Relaxed structures from a DFT study of F on P's site in In4AsP3 (P-43m)

They can include metastable forms and reference structures, such as a clean host or a free molecule. Learned potentials proposed many of the starting structures, and made any amorphous part.

A periodic cell (As6FIn24P17, charge +2), relaxed in r2SCAN+rVV10:
48
Lattice="-5.9341 -5.9341 5.9341 -5.9341 5.9341 5.9341 -5.9341 0 -11.8683" pbc="T T T"
In -7.475 -1.526 -10.322
In -7.573 1.543 -7.448
P -8.854 -2.909 -5.958
As -5.923 0.104 -6.019
P -8.934 3.023 -5.921
As -11.877 -0.078 -5.845
In -10.096 -4.659 -4.674
In -7.371 -1.455 -4.463
In -10.382 1.519 -4.432
P -5.899 -2.924 -2.992
P -8.864 0.033 -3.017
P -2.966 0.013 -2.963
P -11.848 2.995 -2.969
F -12.537 -2.949 -2.938
P -14.863 0.004 -2.906
In -7.37 -4.382 -1.523
In -4.401 -1.491 -1.489
In -13.345 1.531 -1.545
In -7.425 1.537 -1.491
In -10.359 4.432 -1.489
In -10.104 -1.257 -1.27
P -8.867 -2.997 0.018
As -11.911 0.012 0.021
As -5.953 -0.011 -0.008
As -0.09 0.029 0.027
P -8.905 2.974 0.006
In -10.363 -4.421 1.529
In -13.352 -1.546 1.548
In -7.418 -1.499 1.538
In -10.333 1.512 1.53
In -4.493 1.51 1.505
In -7.45 4.425 1.529
P -3.003 0.021 2.946
P -11.837 -2.963 2.995
P -5.915 -2.97 2.97
P -14.791 0.004 3.012
P -8.896 -0.013 2.984
P -5.965 2.949 3.007
In -7.461 -4.379 4.4
In -4.45 -1.489 4.423
In -4.497 4.448 4.447
In -10.356 -1.48 4.462
In -7.447 1.465 4.481
P -8.899 2.961 5.95
P -8.928 -2.997 5.954
As -11.88 0.003 5.95
In -10.359 1.5 7.437
In -7.568 -1.523 7.48

A periodic cell (As6FIn24P17, charge +4), relaxed in r2SCAN+rVV10:
48
Lattice="-5.9341 -5.9341 5.9341 -5.9341 5.9341 5.9341 -5.9341 0 -11.8683" pbc="T T T"
In -7.77 1.182 -7.19
P -8.797 -2.858 -6.067
P -9.037 2.995 -5.996
As -5.939 0.028 -5.854
In -9.981 -4.738 -5.023
In -7.403 -1.548 -4.365
In -10.417 1.513 -4.398
P -8.913 0.004 -3.021
P -2.977 0.007 -2.975
P -11.851 3.033 -3.018
P -5.901 -2.949 -2.936
P -5.978 2.968 -2.923
F -10.547 -4.225 -2.413
In -13.353 1.56 -1.669
In -4.404 -1.474 -1.494
In -7.491 1.5 -1.498
In -7.375 -4.305 -1.423
In -10.445 4.415 -1.448
In -10.068 -1.228 -1.195
As -0.095 -0.012 -0.085
As -5.949 0.014 -0.039
As -11.946 0.1 -0.01
P -8.946 2.974 -0.031
P -8.87 -2.942 0.119
In -13.108 -1.848 1.172
In -10.346 1.546 1.549
In -4.506 1.557 1.454
In -7.505 4.444 1.467
In -10.357 -4.396 1.58
In -7.392 -1.425 1.551
P -5.941 -2.962 2.929
P -3.024 0.012 2.858
P -6.011 2.964 2.897
P -8.906 0.026 2.962
P -15.276 0.498 3.271
In -7.464 -4.373 4.341
In -4.466 -1.516 4.335
In -4.547 4.432 4.289
In -10.401 -1.434 4.378
In -7.465 1.542 4.411
P -8.974 -2.986 5.847
As -11.906 -0.006 5.923
As -5.894 0.013 5.888
P -8.906 2.976 5.924
In -7.771 -1.218 7.09
In -10.408 1.543 7.38
In -7.466 4.416 7.421
P -8.955 0.03 8.885

A periodic cell (As6FIn24P17), relaxed in r2SCAN+rVV10:
48
Lattice="-5.9341 -5.9341 5.9341 -5.9341 5.9341 5.9341 -5.9341 0 -11.8683" pbc="T T T"
In -7.41 -1.448 -10.337
In -10.358 -1.586 -7.381
In -7.67 1.491 -7.374
As -5.838 0.138 -6.072
P -8.81 -2.966 -5.909
P -8.977 3.017 -5.865
As -11.871 -0.098 -5.817
As -11.789 -5.686 -5.661
In -7.323 -1.411 -4.537
In -10.368 1.49 -4.351
In -10.278 -4.014 -4.029
P -8.826 -0.019 -3.007
P -2.945 0.016 -2.95
F -12.977 -2.945 -2.937
P -14.907 0.061 -2.867
P -11.868 2.985 -2.942
In -10.271 -1.9 -1.922
In -10.277 4.459 -1.588
In -4.411 -1.535 -1.541
In -13.302 1.467 -1.452
In -7.424 1.504 -1.521
In -16.38 -1.378 -1.347
As -11.697 -0.22 -0.245
P -8.824 -2.958 -0.032
As -5.912 0 -0.007
P -8.877 2.981 -0.023
In -13.293 -1.46 1.428
In -10.344 1.42 1.39
In -10.282 -4.369 1.495
In -7.431 -1.486 1.503
In -7.43 4.426 1.529
In -4.49 1.532 1.567
P -11.86 -2.964 2.933
P -14.735 0.029 2.92
P -11.821 2.945 2.871
P -5.975 -2.964 3.007
P -8.892 0.006 2.97
P -3.048 -0.032 2.985
P -5.949 3.007 3.082
In -10.373 -1.511 4.4
In -13.29 1.492 4.431
In -7.419 -4.454 4.505
In -7.439 1.459 4.504
P -8.973 -3.001 5.933
As -11.81 -0.006 5.968
P -8.876 2.997 5.965
In -7.704 -1.451 7.445
In -10.369 1.568 7.478

A periodic cell (As6FIn24P17, charge -2), relaxed in r2SCAN+rVV10:
48
Lattice="-5.9341 -5.9341 5.9341 -5.9341 5.9341 5.9341 -5.9341 0 -11.8683" pbc="T T T"
In -7.457 -1.502 -10.296
In -7.543 1.893 -7.845
In -10.379 -1.565 -7.355
In -10.457 4.521 -7.226
As -5.986 0.2 -6.217
P -8.815 -3.037 -5.951
P -8.993 2.897 -5.905
As -11.833 -5.737 -5.64
In -7.358 -1.419 -4.629
In -4.436 1.448 -4.49
In -10.458 1.334 -4.439
In -10.276 -4.018 -4
In -13.506 -1.838 -3.996
F -11.882 -0.735 -2.956
P -8.788 -0.023 -3.045
P -2.978 -0.035 -2.955
P -11.874 2.893 -2.961
P -5.917 2.92 -2.983
In -10.241 -1.81 -1.9
In -10.362 4.434 -1.561
In -4.441 -1.567 -1.509
In -13.288 1.329 -1.488
In -7.448 1.494 -1.52
As -11.712 -0.245 -0.088
P -8.868 -3.028 -0.021
As -5.98 -0.052 0.007
P -8.936 2.939 -0.002
In -13.373 -1.567 1.444
In -7.473 -1.569 1.529
In -10.406 1.403 1.472
In -4.487 1.446 1.547
In -7.451 4.368 1.535
P -14.783 -0.041 2.926
P -11.878 2.966 2.887
P -5.964 -3.016 3.003
P -8.912 -0.027 2.976
P -3.04 -0.048 3.022
P -5.947 2.966 3.069
In -10.348 -1.567 4.433
In -13.336 1.445 4.409
In -7.448 -4.484 4.511
In -7.413 1.396 4.485
As -11.848 -0.054 5.949
P -8.953 -3.031 5.975
As -6.104 -0.249 6.048
P -8.884 2.938 5.953
In -10.372 1.49 7.472
P -9.024 -0.027 8.989

A periodic cell (As6FIn24P17, charge -4), relaxed in r2SCAN+rVV10:
48
Lattice="-5.9341 -5.9341 5.9341 -5.9341 5.9341 5.9341 -5.9341 0 -11.8683" pbc="T T T"
In -7.341 -1.236 -10.292
F -5.928 0.545 -8.916
P -8.906 0.186 -8.846
In -7.229 2.012 -7.649
In -10.3 -1.395 -7.414
As -11.752 -5.756 -5.957
P -8.827 -2.936 -5.996
As -6.035 0.178 -5.931
P -8.961 3.001 -5.895
As -11.956 -0.107 -5.82
In -7.46 -1.422 -4.448
In -10.394 1.495 -4.421
In -10.552 -3.924 -4.232
In -13.113 -2.09 -4.214
P -5.925 -2.938 -2.991
P -14.679 -0.096 -3.049
P -2.952 -0.006 -2.98
P -11.861 3.042 -2.981
P -9.039 -0.102 -2.909
In -10.609 -2.092 -1.738
In -7.561 1.518 -1.582
In -10.453 4.704 -1.606
In -7.412 -4.403 -1.474
In -4.41 -1.513 -1.499
In -16.261 -1.416 -1.509
In -13.325 1.499 -1.533
As -11.756 -0.099 -0.141
As -5.976 0.041 -0.057
P -8.962 3.076 -0.083
P -8.861 -2.956 0.057
In -10.383 1.53 1.407
In -4.434 1.533 1.449
In -10.361 -4.415 1.524
In -7.41 -1.48 1.524
In -13.414 -1.393 1.453
In -7.436 4.419 1.471
P -11.926 -2.925 2.937
P -14.81 0.185 2.889
P -5.856 -2.921 2.964
P -8.891 0.081 2.95
P -5.923 2.995 2.966
In -7.415 -4.409 4.386
In -10.369 -1.485 4.377
In -7.395 1.522 4.5
P -8.92 -2.953 5.85
As -11.8 0.037 5.96
P -8.821 3.072 5.987
In -10.223 1.516 7.488

A periodic cell (As6FIn24P17, charge -3, atomic moments summing to 0.5 μB), relaxed in r2SCAN+rVV10:
48
Lattice="-5.9341 -5.9341 5.9341 -5.9341 5.9341 5.9341 -5.9341 0 -11.8683" pbc="T T T"
In -7.348 -1.252 -10.296
F -5.924 0.542 -8.916
In -7.379 1.904 -7.737
In -10.349 -1.439 -7.378
P -8.817 -2.925 -5.965
As -6.016 0.227 -5.984
As -11.768 -5.706 -5.909
P -8.966 3.007 -5.931
As -11.97 -0.143 -5.759
In -7.409 -1.385 -4.481
In -10.391 1.508 -4.433
In -10.402 -4.027 -4.153
In -13.262 -1.988 -4.086
P -14.751 -0.03 -3.002
P -8.963 -0.035 -2.957
P -2.959 0.016 -2.98
P -11.86 3.042 -2.982
In -10.458 -1.992 -1.87
In -7.525 1.552 -1.567
In -10.44 4.681 -1.6
In -7.379 -4.41 -1.483
In -4.408 -1.518 -1.523
In -16.308 -1.383 -1.48
In -13.324 1.511 -1.523
As -11.746 -0.141 -0.199
As -5.974 0.034 -0.07
P -8.957 3.071 -0.071
P -8.861 -2.951 0.007
In -13.37 -1.439 1.418
In -10.372 1.49 1.387
In -10.348 -4.394 1.505
In -7.427 -1.474 1.5
In -4.466 1.527 1.457
In -7.443 4.418 1.499
P -11.888 -2.919 2.944
P -14.744 0.11 2.906
P -11.847 2.987 2.906
P -5.896 -2.917 2.963
P -8.891 0.063 2.953
P -3.039 0.112 3.005
P -5.934 2.986 3
In -7.433 -4.394 4.402
In -10.356 -1.475 4.408
In -7.408 1.49 4.523
P -8.919 -2.949 5.899
As -11.806 0.032 5.98
P -8.826 3.071 5.979
In -10.258 1.554 7.476

A periodic cell (As6FIn24P17, charge -1, atomic moments summing to 0.5 μB), relaxed in r2SCAN+rVV10:
48
Lattice="-5.9341 -5.9341 5.9341 -5.9341 5.9341 5.9341 -5.9341 0 -11.8683" pbc="T T T"
In -7.408 -1.411 -10.305
P -8.82 0.095 -8.787
In -10.281 -1.509 -7.413
In -7.297 1.753 -7.406
As -5.855 0.037 -5.963
P -8.811 -2.974 -5.936
As -11.844 -0.051 -5.864
P -8.94 2.99 -5.886
As -11.773 -5.711 -5.699
In -7.406 -1.442 -4.45
In -10.32 1.475 -4.346
In -10.272 -4.058 -4.08
F -13.07 -2.982 -3.359
P -5.988 2.917 -3.028
P -11.843 2.983 -2.962
P -8.965 -0.137 -2.903
P -2.907 -0.002 -2.917
P -14.894 0.065 -2.882
In -10.546 -2.111 -1.823
In -7.385 -4.436 -1.462
In -4.406 -1.53 -1.504
In -7.471 1.438 -1.524
In -13.274 1.481 -1.465
In -10.293 4.429 -1.526
In -16.352 -1.41 -1.36
As -11.723 -0.185 -0.171
P -8.863 -2.968 0.002
As -5.889 0.018 0.025
P -8.866 2.955 0.004
In -13.349 -1.448 1.448
In -10.374 1.452 1.432
In -10.276 -4.428 1.524
In -7.445 -1.472 1.498
In -7.415 4.417 1.529
In -4.392 1.522 1.59
P -11.84 2.952 2.935
P -5.94 -2.909 3.005
P -14.761 0.013 2.977
P -8.909 0.016 2.98
P -5.918 2.999 3.052
In -10.448 -1.525 4.336
In -7.381 -4.419 4.497
In -7.423 1.49 4.483
P -9.02 -2.984 5.843
As -11.807 -0.005 5.972
P -8.855 3.007 5.987
In -7.777 -1.348 7.274
In -10.366 1.58 7.488

A periodic cell (As6FIn24P17, charge +1, atomic moments summing to 0.5 μB), relaxed in r2SCAN+rVV10:
48
Lattice="-5.9341 -5.9341 5.9341 -5.9341 5.9341 5.9341 -5.9341 0 -11.8683" pbc="T T T"
In -7.445 -1.476 -10.335
In -10.383 -1.531 -7.417
In -7.625 1.514 -7.416
In -10.449 4.518 -7.332
As -5.873 0.128 -6.05
P -8.843 -2.923 -5.933
P -8.962 3.019 -5.899
As -11.86 -5.767 -5.753
As -11.886 -0.085 -5.833
In -7.346 -1.423 -4.515
In -10.391 1.513 -4.395
In -10.261 -4.232 -4.249
F -12.691 -2.966 -2.956
P -8.847 0.014 -3.032
P -2.962 0.012 -2.953
P -14.89 0.027 -2.882
P -11.877 2.988 -2.947
In -10.22 -1.648 -1.666
In -4.416 -1.528 -1.526
In -13.338 1.488 -1.479
In -7.437 1.513 -1.5
In -10.322 4.439 -1.538
As -11.785 -0.127 -0.135
P -8.839 -2.995 -0.003
As -5.932 -0.008 -0.014
P -8.898 2.974 -0.006
In -10.329 -4.392 1.521
In -13.335 -1.487 1.471
In -7.432 -1.485 1.515
In -10.344 1.452 1.45
In -4.507 1.532 1.54
In -7.447 4.427 1.529
P -11.841 2.967 2.895
P -11.871 -2.962 2.959
P -5.958 -2.968 2.989
P -14.77 0.014 2.975
P -8.903 -0.007 2.977
P -3.038 0 2.962
P -5.967 2.99 3.057
In -10.375 -1.505 4.426
In -13.296 1.506 4.427
In -7.444 -4.428 4.464
In -7.455 1.463 4.491
P -8.959 -3.001 5.945
As -11.839 -0.006 5.966
P -8.892 2.983 5.96
In -7.64 -1.488 7.462
In -10.364 1.538 7.465

A periodic cell (As6FIn24P17, charge +2), relaxed in r2SCAN+rVV10:
48
Lattice="-5.9341 -5.9341 5.9341 -5.9341 5.9341 5.9341 -5.9341 0 -11.8683" pbc="T T T"
In -7.481 -1.541 -10.317
In -7.571 1.531 -7.439
P -8.851 -2.924 -5.967
As -5.913 0.085 -6.027
P -8.941 3.003 -5.919
As -11.886 -0.099 -5.84
In -10.061 -4.698 -4.695
In -7.363 -1.473 -4.471
In -10.383 1.496 -4.438
P -8.869 0.004 -3.025
P -2.963 -0.006 -2.958
P -11.852 2.969 -2.976
F -12.543 -2.899 -2.87
P -14.883 -0.01 -2.899
P -5.903 2.936 -2.943
In -13.348 1.511 -1.551
In -7.367 -4.401 -1.529
In -4.402 -1.514 -1.49
In -7.432 1.508 -1.495
In -10.359 4.406 -1.504
In -10.129 -1.297 -1.294
P -8.871 -3.02 0.007
As -11.912 -0.01 0.014
As -5.952 -0.031 -0.011
As -0.092 0.016 0.039
P -8.906 2.955 0
In -10.354 -4.447 1.526
In -13.34 -1.578 1.541
In -7.43 -1.514 1.528
In -10.33 1.488 1.52
In -4.495 1.488 1.51
In -7.454 4.403 1.529
P -11.829 2.989 2.934
P -5.93 -2.983 2.968
P -14.778 -0.027 3.008
P -8.904 -0.034 2.985
P -3.004 0.005 2.956
P -5.972 2.924 3.008
In -7.465 -4.393 4.41
In -4.461 -1.509 4.424
In -10.366 -1.507 4.46
In -7.456 1.442 4.485
In -4.516 4.423 4.453
P -8.933 -3.012 5.965
As -11.886 -0.018 5.951
P -8.904 2.941 5.955
In -10.371 1.485 7.441
In -7.58 -1.529 7.495

A periodic cell (As6FIn24P17, charge +2), relaxed in r2SCAN+rVV10:
48
Lattice="-5.9341 -5.9341 5.9341 -5.9341 5.9341 5.9341 -5.9341 0 -11.8683" pbc="T T T"
In -7.47 -1.525 -10.33
In -7.552 1.552 -7.44
P -8.847 -2.904 -5.974
As -5.903 0.1 -6.031
As -11.877 -0.078 -5.855
P -8.926 3.025 -5.925
In -10.065 -4.67 -4.693
In -7.362 -1.454 -4.476
In -10.373 1.513 -4.448
P -8.874 0.013 -3.029
P -2.954 0.013 -2.964
P -11.842 2.988 -2.985
F -12.457 -2.846 -2.853
P -14.868 0.01 -2.908
In -13.34 1.531 -1.553
In -7.363 -4.385 -1.534
In -4.398 -1.494 -1.5
In -7.43 1.518 -1.503
In -10.35 4.421 -1.508
In -10.171 -1.316 -1.337
P -8.875 -2.999 -0.009
As -11.905 0.005 0.005
As -5.945 -0.014 -0.014
As -0.079 0.031 0.025
P -8.897 2.969 -0.006
In -10.346 -4.428 1.519
In -13.333 -1.554 1.54
In -7.43 -1.498 1.515
In -10.325 1.503 1.513
In -4.487 1.51 1.504
In -7.447 4.421 1.522
P -2.985 0.03 2.945
P -11.825 3.005 2.927
P -11.83 -2.981 2.989
P -5.92 -2.963 2.956
P -14.776 -0.007 3.002
P -8.899 -0.019 2.977
P -5.964 2.945 3.002
In -7.454 -4.373 4.401
In -4.448 -1.486 4.41
In -4.497 4.442 4.443
In -10.354 -1.492 4.459
In -7.453 1.462 4.474
As -11.878 -0.001 5.943
P -8.899 2.96 5.946
P -8.914 -2.993 5.966
In -10.363 1.501 7.432
In -7.552 -1.509 7.494

A periodic cell (As6FIn24P17, charge +1, atomic moments summing to 0.5 μB), relaxed in r2SCAN+rVV10:
48
Lattice="-5.9341 -5.9341 5.9341 -5.9341 5.9341 5.9341 -5.9341 0 -11.8683" pbc="T T T"
In -7.61 1.661 -7.576
As -5.965 0.16 -6.105
P -8.855 -2.913 -5.977
P -8.988 3.007 -5.91
As -11.951 -5.822 -5.819
As -11.969 -0.146 -5.779
In -10.215 -4.403 -4.471
In -7.371 -1.425 -4.526
In -10.426 1.477 -4.443
In -13.429 -1.729 -4.187
F -11.155 -2.814 -3.139
P -8.855 0.032 -3.047
P -2.996 0.011 -2.979
P -11.879 2.984 -2.974
P -14.875 -0.022 -2.903
In -10.193 -1.474 -1.536
In -4.435 -1.514 -1.519
In -13.366 1.502 -1.534
In -7.449 1.537 -1.522
In -10.375 4.455 -1.527
As -11.874 -0.087 -0.089
P -8.878 -3.004 -0.025
As -5.98 -0.016 -0.026
P -8.926 2.981 -0.02
In -10.384 -4.424 1.478
In -13.378 -1.525 1.5
In -7.449 -1.517 1.51
In -10.358 1.457 1.452
In -4.527 1.506 1.507
In -7.468 4.406 1.537
In -1.566 -1.501 1.552
P -11.85 2.983 2.886
P -11.856 -2.958 2.962
P -5.951 -2.984 2.974
P -14.805 0.019 2.974
P -8.913 -0.015 2.966
P -3.07 0.001 2.962
P -5.981 2.958 3.05
In -7.499 -4.401 4.425
In -13.313 1.523 4.398
In -10.366 -1.492 4.45
In -4.502 -1.497 4.466
In -7.471 1.44 4.503
In -4.533 4.504 4.515
P -8.947 -2.994 5.974
As -11.886 -0.014 5.954
P -8.922 2.967 5.951
In -10.366 1.488 7.448

A periodic cell (As6FIn24P17), relaxed in r2SCAN+rVV10:
48
Lattice="-5.9341 -5.9341 5.9341 -5.9341 5.9341 5.9341 -5.9341 0 -11.8683" pbc="T T T"
In -7.544 1.914 -7.823
As -6.018 0.263 -6.202
P -8.819 -2.896 -6.012
P -8.994 2.979 -5.953
As -11.967 -5.785 -5.799
As -12.031 -0.216 -5.682
In -7.362 -1.36 -4.58
In -10.134 -4.419 -4.501
In -10.438 1.48 -4.476
In -13.446 -1.905 -3.996
P -5.929 -2.906 -3.071
F -10.748 -2.85 -3.078
P -8.827 0.085 -3.057
P -3 0.031 -2.979
P -11.868 3.003 -2.992
In -7.38 -4.389 -1.555
In -13.363 1.505 -1.584
In -4.442 -1.494 -1.518
In -10.1 -1.425 -1.506
In -7.43 1.592 -1.538
In -10.395 4.502 -1.524
As -11.864 -0.076 -0.111
P -8.841 -2.987 0.002
As -5.997 0.008 -0.027
P -8.933 3.011 -0.024
In -10.394 -4.433 1.44
In -13.386 -1.56 1.448
In -10.371 1.482 1.447
In -7.434 -1.502 1.541
In -4.523 1.516 1.506
In -1.595 -1.458 1.588
In -7.464 4.412 1.553
P -11.831 -2.931 2.933
P -5.945 -2.958 3.004
P -14.763 -0.007 2.958
P -8.911 0.021 2.97
P -3.077 0.045 3.011
P -5.986 2.963 3.075
In -7.527 -4.357 4.444
In -10.369 -1.467 4.445
In -4.512 -1.449 4.504
In -7.454 1.426 4.556
P -8.975 -2.943 5.976
As -11.896 0.011 5.952
P -8.925 2.994 5.961
In -10.376 1.514 7.46
P -8.962 -0.008 8.936
In -10.469 -1.39 10.471

A periodic cell (As12FIn48P35, charge +1, atomic moments summing to 0.5 μB), relaxed in r2SCAN+rVV10:
96
Lattice="5.9341 11.8683 5.9341 5.9341 5.9341 -11.8683 -5.9341 11.8683 -5.9341" pbc="T T T"
In 1.618 19.464 -16.153
P 2.969 11.878 -14.817
P -0.002 14.857 -14.824
P 3.004 17.823 -14.778
In 1.505 16.312 -13.371
In 4.427 13.355 -13.328
As -0.012 11.9 -11.859
P 2.966 14.856 -11.857
As -0.008 17.903 -11.94
P 3.019 20.751 -11.868
As 5.941 11.815 -11.787
As 5.983 6.082 -11.726
In 4.244 10.398 -10.38
In 1.484 13.42 -10.358
In 4.452 16.316 -10.378
In -1.514 16.361 -10.409
In 1.518 19.339 -10.367
In 4.451 22.264 -10.363
In 7.448 25.268 -10.337
P -0.027 8.925 -8.893
F 5.075 8.908 -8.916
P -2.976 11.906 -8.886
P 2.927 11.911 -8.859
P -0.016 14.901 -8.913
P 5.952 14.855 -8.91
P 2.983 17.821 -8.931
P 5.941 20.777 -8.907
P 2.972 23.749 -8.913
In 7.572 10.258 -7.58
In 1.546 16.317 -7.458
In 4.418 19.335 -7.451
In 4.239 7.44 -7.434
In 1.446 10.397 -7.428
In -1.511 13.413 -7.45
In 4.471 13.386 -7.445
In 7.456 16.317 -7.448
In 1.515 22.253 -7.443
In 7.413 22.259 -7.444
In 4.414 25.268 -7.446
As 5.996 11.765 -6.071
P 2.99 14.834 -5.951
As 5.912 17.803 -5.959
P 2.959 2.993 -5.939
P -2.974 8.929 -5.913
P 2.926 8.961 -5.919
As -0.023 11.908 -5.91
P -2.936 14.909 -5.928
P 8.917 14.861 -5.938
As 0.073 17.853 -5.946
P 8.854 20.744 -5.948
P 2.976 20.801 -5.933
In 4.474 10.383 -4.456
In 7.453 13.333 -4.498
In -1.425 16.349 -4.457
In 1.488 7.442 -4.424
In -1.507 10.369 -4.413
In 1.535 13.394 -4.43
In 4.421 16.307 -4.434
In 10.383 16.322 -4.432
In 7.368 19.32 -4.436
In 1.532 19.37 -4.394
In 4.411 22.267 -4.418
P 0.001 2.99 -2.963
P 2.97 5.96 -2.965
P 5.948 8.921 -2.973
P 3 11.869 -2.996
P 5.935 14.802 -3.024
P 0.029 14.852 -2.974
P -2.907 17.837 -3.007
P 2.975 17.818 -2.962
P 8.846 17.797 -3.014
P -0.006 8.892 -2.94
P 0.027 20.837 -2.921
In 1.508 4.446 -1.517
In 4.454 7.453 -1.514
In 1.551 10.355 -1.529
In -1.422 13.374 -1.483
In 4.435 13.382 -1.518
In 1.521 16.313 -1.505
In 7.406 16.272 -1.529
In -1.478 19.343 -1.494
In 4.408 19.333 -1.494
In 1.507 22.326 -1.427
P 2.997 8.905 -0.001
As 0.074 11.856 0.008
As 5.94 11.884 -0.001
P 2.985 14.849 -0.007
As 0.026 17.827 0.006
As 5.928 17.807 -0.011
In 1.525 7.467 1.508
In 4.442 10.38 1.515
In 1.543 13.395 1.519
In 7.438 13.402 1.506
In 4.421 16.313 1.51
P 2.998 11.889 2.988
In 4.461 13.388 4.449

A periodic cell (As12FIn48P35, charge +2), relaxed in r2SCAN+rVV10:
96
Lattice="5.9341 11.8683 5.9341 5.9341 5.9341 -11.8683 -5.9341 11.8683 -5.9341" pbc="T T T"
P 3.003 17.781 -14.791
In 1.485 16.272 -13.376
In 4.429 13.331 -13.334
As 0.001 17.887 -11.952
P 2.97 14.839 -11.87
As 5.941 11.794 -11.789
P 3.006 20.735 -11.847
In 4.287 10.359 -10.358
In 1.498 13.382 -10.38
In 7.425 13.406 -10.364
In -1.512 16.344 -10.417
In 4.42 16.314 -10.373
In 1.482 19.319 -10.345
In 4.464 22.246 -10.327
F 5.212 8.917 -8.894
P -2.976 11.883 -8.909
P 2.937 11.881 -8.865
P 0.004 14.88 -8.946
P 5.936 14.862 -8.911
P 2.955 17.811 -8.918
P 5.945 20.758 -8.893
P 2.96 23.736 -8.908
P 5.929 26.688 -8.902
In 4.284 7.453 -7.456
In -1.481 13.392 -7.5
In 4.422 13.421 -7.472
In 1.507 16.307 -7.45
In 4.408 19.317 -7.451
In 1.445 10.379 -7.436
In 7.444 16.314 -7.442
In 1.505 22.24 -7.433
In 7.434 22.241 -7.444
In 4.417 25.237 -7.439
In 7.714 10.63 -7.182
P -2.933 14.887 -5.964
As 5.9 17.792 -5.958
P -2.975 8.906 -5.931
P 2.937 8.949 -5.935
As -0.033 11.891 -5.923
As 5.878 11.887 -5.928
P 2.96 14.839 -5.946
P 8.894 14.836 -5.943
As 0.007 17.814 -5.941
As 11.81 17.797 -5.947
P 8.873 20.731 -5.938
P 2.962 20.775 -5.94
As 5.927 23.735 -5.934
In -4.144 13.11 -4.701
In 1.499 7.434 -4.435
In -1.48 10.313 -4.421
In 4.42 10.344 -4.395
In 1.524 13.367 -4.442
In 7.442 13.392 -4.414
In -1.446 16.291 -4.421
In 4.412 16.298 -4.433
In 10.348 16.263 -4.407
In 1.517 19.315 -4.433
In 7.373 19.301 -4.448
In 4.411 22.235 -4.434
P -2.96 5.93 -2.961
P 2.968 5.943 -2.975
P 5.932 8.905 -2.951
P 2.969 11.87 -2.967
P 0.041 14.841 -2.971
P 5.922 14.842 -2.977
P -2.927 17.833 -3.009
P 2.966 17.808 -2.972
P 8.867 17.805 -3.016
P 0.006 20.785 -2.983
P 5.913 20.776 -2.972
P 0.007 8.868 -2.933
In 1.486 4.436 -1.542
In 4.42 7.44 -1.503
In 1.512 10.363 -1.508
In -1.444 13.392 -1.519
In 4.429 13.379 -1.508
In 1.526 16.31 -1.5
In 7.423 16.298 -1.511
In -1.468 19.346 -1.495
In 4.413 19.315 -1.512
In 1.513 22.229 -1.521
P 2.966 8.901 -0.002
As 0.012 11.87 0
As 5.929 11.875 -0.004
P 2.971 14.838 -0.005
P 8.901 14.85 -0.017
As 0.007 17.806 0.002
As 5.925 17.813 -0.011
In 4.422 10.372 1.499
In 1.516 13.383 1.5
In 7.443 13.385 1.486
In 4.42 16.306 1.492
In 1.516 19.306 1.513
P 5.934 14.844 2.942
P 2.968 11.872 2.962
In 4.418 13.406 4.385

A periodic cell (As12FIn48P35), relaxed in r2SCAN+rVV10:
96
Lattice="5.9341 11.8683 5.9341 5.9341 5.9341 -11.8683 -5.9341 11.8683 -5.9341" pbc="T T T"
As 0.109 18.036 -17.564
In 1.559 19.71 -15.909
P 2.973 11.87 -14.825
P 0 14.855 -14.837
In 1.526 16.324 -13.403
In 4.434 13.34 -13.322
As -0.008 17.896 -11.961
As -0.018 11.894 -11.878
P 2.969 14.858 -11.87
P 3.009 20.768 -11.916
As 5.935 11.797 -11.783
In 4.179 10.413 -10.409
In 1.469 13.432 -10.376
In 4.468 16.3 -10.382
In -1.513 16.362 -10.414
In 1.537 19.347 -10.408
In 4.43 22.24 -10.4
In 7.45 25.259 -10.347
P 2.981 17.811 -8.953
F 4.762 8.909 -8.903
P -2.976 11.899 -8.882
P 2.896 11.928 -8.871
P 5.957 14.83 -8.911
P -0.02 14.901 -8.921
P 0.019 20.78 -8.935
P 5.928 20.769 -8.934
P 2.967 23.735 -8.932
In 7.503 9.984 -7.856
In 1.555 16.304 -7.467
In 7.462 16.299 -7.456
In 4.417 19.32 -7.468
In 1.51 22.24 -7.458
In 7.399 22.245 -7.471
In 4.407 25.26 -7.468
In 4.168 7.394 -7.411
In 1.452 10.383 -7.437
In 4.496 13.33 -7.436
In -1.514 13.417 -7.442
As 6.073 11.654 -6.185
P 2.998 14.806 -5.968
As 5.909 17.789 -5.973
As 0.092 17.855 -5.953
P 8.828 20.735 -5.978
P -2.968 8.928 -5.916
P 2.901 8.947 -5.898
As -0.024 11.894 -5.927
P -2.937 14.868 -5.912
P 8.931 14.854 -5.947
P 2.98 20.794 -5.946
In 7.448 13.272 -4.57
In 4.504 10.392 -4.506
In 10.404 16.34 -4.456
In -1.432 16.353 -4.48
In 1.473 7.427 -4.412
In -1.509 10.374 -4.404
In 1.522 13.382 -4.439
In 4.421 16.284 -4.447
In 7.369 19.307 -4.444
In 1.532 19.378 -4.386
In 4.408 22.262 -4.424
P 5.935 14.75 -3.065
P 0 2.977 -2.957
P 2.963 5.95 -2.959
P -2.937 11.902 -2.951
P 3.006 11.852 -3.021
P 0.018 14.84 -2.98
P -2.906 17.798 -2.98
P 2.977 17.804 -2.974
P 8.817 17.755 -3.023
P 5.903 20.782 -2.967
P -0.012 8.881 -2.934
P 0.041 20.851 -2.896
In 7.383 16.227 -1.554
In 1.525 4.413 -1.493
In 4.468 7.446 -1.524
In 1.568 10.335 -1.539
In -1.43 13.34 -1.475
In 4.434 13.357 -1.532
In 1.515 16.294 -1.514
In -1.481 19.323 -1.514
In 4.405 19.318 -1.496
In 1.494 22.368 -1.374
P 3.001 8.881 -0.001
As 0.097 11.841 0.004
As 5.944 11.874 -0.002
P 2.988 14.83 -0.016
P 8.893 14.853 -0.016
As 0.028 17.817 -0.003
As 5.929 17.785 -0.022
In 1.548 7.425 1.526
In 4.45 10.36 1.516
In 1.559 13.377 1.526
In 7.44 13.395 1.509
In 4.424 16.294 1.508
P 3.023 11.879 2.998
In 4.489 13.363 4.487
